Relaxed structures: Fm-3m Au(111) on Fm-3m Li3Sb(100)

15 cells of Au(111) on 5 of Li3Sb(100), with [3-41] along [01-3]; the film is strained by +0.4% and −3.4% in the plane and +2.0% along its normal. The learned potential PET-MAD placed the film on the substrate, for up to three pairs of terminations. DFT then relaxed up to 6 Å on each side of the interface, with the rest of the substrate held and the rest of the film rigid, and the same atoms of each slab alone.

The interface (Au75Li105Sb35), relaxed in r2SCAN+rVV10:
215
Lattice="4.6144 9.2287 0 -9.2287 4.6144 0 0 0 48" pbc="T T F"
Li 0.005 2.277 7.002
Li -4.61 6.891 7.002
Li 0.005 6.891 7.002
Li -4.61 11.506 7.002
Li 0.005 11.506 7.002
Sb -2.305 2.324 8.384
Sb -6.919 6.938 8.384
Sb -2.305 6.938 8.384
Sb 2.309 6.938 8.384
Sb -2.305 11.552 8.384
Li -4.61 4.6 8.691
Li 0.004 4.6 8.691
Li -4.61 9.214 8.691
Li 0.004 9.214 8.691
Li -4.61 13.829 8.691
Li -6.918 4.622 10.039
Li -2.304 4.622 10.039
Li 2.311 4.622 10.039
Li -2.304 9.237 10.039
Li 2.311 9.237 10.039
Li 0.002 2.304 10.077
Li -4.612 6.919 10.077
Li 0.002 6.919 10.077
Li -4.612 11.533 10.077
Li 0.002 11.533 10.077
Sb -0.002 0 11.682
Li -2.305 2.307 11.659
Sb -4.617 4.614 11.682
Sb -0.002 4.614 11.682
Li -6.92 6.921 11.659
Li -2.305 6.921 11.659
Li 2.309 6.921 11.659
Sb -4.617 9.229 11.682
Sb -0.002 9.229 11.682
Li -2.305 11.536 11.659
Li -4.614 2.307 13.268
Li 0 2.307 13.268
Li -6.921 4.614 13.268
Li -2.307 4.614 13.268
Li 2.307 4.614 13.268
Li -4.614 6.921 13.268
Li 0 6.922 13.268
Li -2.307 9.229 13.268
Li 2.307 9.229 13.268
Li -4.614 11.536 13.268
Li 0 0 14.899
Sb -2.307 2.307 14.899
Li -4.614 4.614 14.899
Li 0 4.614 14.899
Sb -6.921 6.921 14.899
Sb -2.307 6.922 14.899
Sb 2.307 6.922 14.899
Li -4.614 9.229 14.899
Li 0 9.229 14.899
Sb -2.307 11.536 14.899
Li -4.614 2.307 16.531
Li 0 2.307 16.531
Li -6.921 4.614 16.531
Li -2.307 4.614 16.531
Li 2.307 4.614 16.531
Li -4.614 6.921 16.531
Li 0 6.922 16.531
Li -2.307 9.229 16.531
Li 2.307 9.229 16.531
Li -4.614 11.536 16.531
Sb 0 0 18.162
Li -2.307 2.307 18.162
Sb -4.614 4.614 18.162
Sb 0 4.614 18.162
Li -6.921 6.921 18.162
Li -2.307 6.922 18.162
Li 2.307 6.922 18.162
Sb -4.614 9.229 18.162
Sb 0 9.229 18.162
Li -2.307 11.536 18.162
Li -4.614 2.307 19.793
Li 0 2.307 19.793
Li -6.921 4.614 19.793
Li -2.307 4.614 19.793
Li 2.307 4.614 19.793
Li -4.614 6.921 19.793
Li 0 6.922 19.793
Li -2.307 9.229 19.793
Li 2.307 9.229 19.793
Li -4.614 11.536 19.793
Li 0 0 21.425
Sb -2.307 2.307 21.425
Li -4.614 4.614 21.425
Li 0 4.614 21.425
Sb -6.921 6.921 21.425
Sb -2.307 6.922 21.425
Sb 2.307 6.922 21.425
Li -4.614 9.229 21.425
Li 0 9.229 21.425
Sb -2.307 11.536 21.425
Li -4.614 2.307 23.056
Li 0 2.307 23.056
Li -6.921 4.614 23.056
Li -2.307 4.614 23.056
Li 2.307 4.614 23.056
Li -4.614 6.921 23.056
Li 0 6.922 23.056
Li -2.307 9.229 23.056
Li 2.307 9.229 23.056
Li -4.614 11.536 23.056
Li -2.27 2.325 24.566
Li -6.938 6.913 24.561
Li -2.366 6.91 24.625
Li -2.237 11.528 24.644
Sb 0.024 0.051 24.659
Sb -4.618 4.614 24.708
Sb -0.045 4.572 24.673
Li 2.293 6.93 24.724
Sb -4.585 9.184 24.666
Sb -0.027 9.267 24.669
Li -0.075 6.904 26.323
Li -6.912 9.163 26.339
Li -4.555 11.556 26.3
Li -6.947 4.695 26.401
Li -4.63 6.902 26.448
Li 2.307 9.293 26.353
Li -4.567 2.319 26.451
Li 0.018 2.328 26.45
Li -2.365 4.531 26.479
Li -2.305 9.225 26.456
Sb 2.302 6.918 27.583
Sb -2.309 11.723 28.045
Sb -2.316 6.755 28.11
Sb -2.187 2.244 28.228
Sb -6.958 6.954 28.21
Li -0.544 4.337 28.829
Li -5.07 4.748 28.849
Li -8.857 5.119 28.826
Li 0.152 7.182 29.137
Li -4.759 11.355 29.124
Li 2.257 4.886 29.189
Li -4.6 7.709 29.172
Li 2.316 8.958 29.206
Li -2.266 9.259 29.234
Li -0.004 10.957 29.194
Au -2.915 11.618 30.93
Au -1.696 7.039 30.972
Au -2.703 1.493 31.077
Au -0.003 2.395 31.118
Au -2.171 4.255 31.111
Au -7.068 5.167 31.062
Au -6.516 7.913 31.135
Au 0.514 5.201 31.205
Au 4.097 8.802 31.214
Au -4.867 3.338 31.296
Au -4.352 6.08 31.28
Au -3.793 8.944 31.31
Au -0.849 9.74 31.332
Au -5.922 10.708 31.321
Au 1.234 7.943 31.351
Au -1.633 2.715 33.617
Au -6.587 3.632 33.606
Au 1.105 3.631 33.629
Au -8.702 5.488 33.623
Au -1.069 5.482 33.61
Au -3.178 7.343 33.645
Au -2.564 10.129 33.646
Au -3.78 4.564 33.684
Au -5.979 6.39 33.654
Au 1.713 6.403 33.715
Au -0.451 8.219 33.695
Au -5.38 9.147 33.697
Au 2.393 9.196 33.654
Au 0.241 11.014 33.681
Au -4.697 11.93 33.658
Au -1.136 1.186 36.05
Au -3.29 3.031 36.05
Au -0.521 3.954 36.05
Au -5.443 4.877 36.05
Au 2.247 4.877 36.05
Au -2.675 5.8 36.05
Au -7.596 6.723 36.05
Au 0.094 6.723 36.05
Au -4.828 7.646 36.05
Au 2.863 7.646 36.05
Au -2.059 8.569 36.05
Au 0.709 9.492 36.05
Au -4.213 10.415 36.05
Au -1.444 11.337 36.05
Au -3.597 13.183 36.05
Au -2.773 1.491 38.475
Au -0.004 2.414 38.475
Au -4.926 3.337 38.475
Au -2.157 4.26 38.475
Au -7.08 5.183 38.475
Au 0.611 5.183 38.475
Au -4.311 6.106 38.475
Au -1.542 7.029 38.475
Au -6.464 7.951 38.475
Au 1.226 7.951 38.475
Au -3.696 8.874 38.475
Au 3.995 8.874 38.475
Au -0.927 9.797 38.475
Au -5.849 10.72 38.475
Au -3.08 11.643 38.475
Au -1.645 2.717 40.964
Au -6.567 3.64 40.964
Au 1.123 3.64 40.964
Au -3.799 4.563 40.964
Au -8.721 5.486 40.964
Au -1.03 5.486 40.964
Au -5.952 6.409 40.964
Au 1.738 6.409 40.964
Au -3.184 7.331 40.964
Au -0.415 8.254 40.964
Au -5.337 9.177 40.964
Au 2.354 9.177 40.964
Au -2.568 10.1 40.964
Au 0.2 11.023 40.964
Au -4.722 11.946 40.964

The strained slab of Fm-3m Au(111) alone (Au75), relaxed in r2SCAN+rVV10:
75
Lattice="4.6144 9.2287 0 -9.2287 4.6144 0 0 0 23.04" pbc="T T F"
Au -2.768 1.46 6.703
Au 0 2.383 6.703
Au -4.922 3.306 6.703
Au -2.153 4.229 6.703
Au -7.075 5.152 6.703
Au 0.616 5.152 6.703
Au -4.306 6.075 6.703
Au -1.537 6.998 6.703
Au -6.46 7.92 6.703
Au 1.231 7.92 6.703
Au -3.691 8.843 6.703
Au 3.999 8.843 6.703
Au -0.922 9.766 6.703
Au -5.844 10.689 6.703
Au -3.076 11.612 6.703
Au -1.636 2.682 9.144
Au -6.558 3.604 9.144
Au 1.133 3.605 9.145
Au -3.789 4.527 9.145
Au -1.02 5.45 9.145
Au -8.711 5.45 9.145
Au -5.942 6.373 9.144
Au 1.748 6.373 9.144
Au -3.174 7.296 9.145
Au -0.405 8.219 9.144
Au -5.327 9.142 9.144
Au 2.363 9.142 9.145
Au -2.559 10.064 9.144
Au 0.21 10.987 9.145
Au -4.712 11.91 9.144
Au -1.127 1.161 11.523
Au -3.281 3.007 11.523
Au -0.512 3.93 11.523
Au -5.434 4.853 11.523
Au 2.256 4.853 11.523
Au -2.665 5.775 11.523
Au -7.587 6.698 11.523
Au 0.103 6.698 11.523
Au -4.819 7.621 11.523
Au 2.872 7.621 11.523
Au -2.05 8.544 11.523
Au 0.718 9.467 11.523
Au -4.204 10.39 11.523
Au -1.435 11.313 11.523
Au -3.588 13.158 11.523
Au -2.764 1.467 13.948
Au 0.005 2.389 13.948
Au -4.917 3.312 13.948
Au -2.148 4.235 13.948
Au -7.07 5.158 13.948
Au 0.62 5.158 13.948
Au -4.302 6.081 13.948
Au -1.533 7.004 13.948
Au -6.455 7.927 13.948
Au 1.235 7.927 13.948
Au -3.687 8.85 13.948
Au 4.004 8.85 13.948
Au -0.918 9.773 13.948
Au -5.84 10.695 13.948
Au -3.071 11.618 13.948
Au -1.636 2.692 16.437
Au -6.558 3.615 16.437
Au 1.132 3.615 16.437
Au -3.79 4.538 16.437
Au -8.712 5.461 16.437
Au -1.021 5.461 16.437
Au -5.943 6.384 16.437
Au 1.748 6.384 16.437
Au -3.175 7.307 16.437
Au -0.406 8.23 16.437
Au -5.328 9.152 16.437
Au 2.363 9.152 16.437
Au -2.559 10.075 16.437
Au 0.209 10.998 16.437
Au -4.713 11.921 16.437
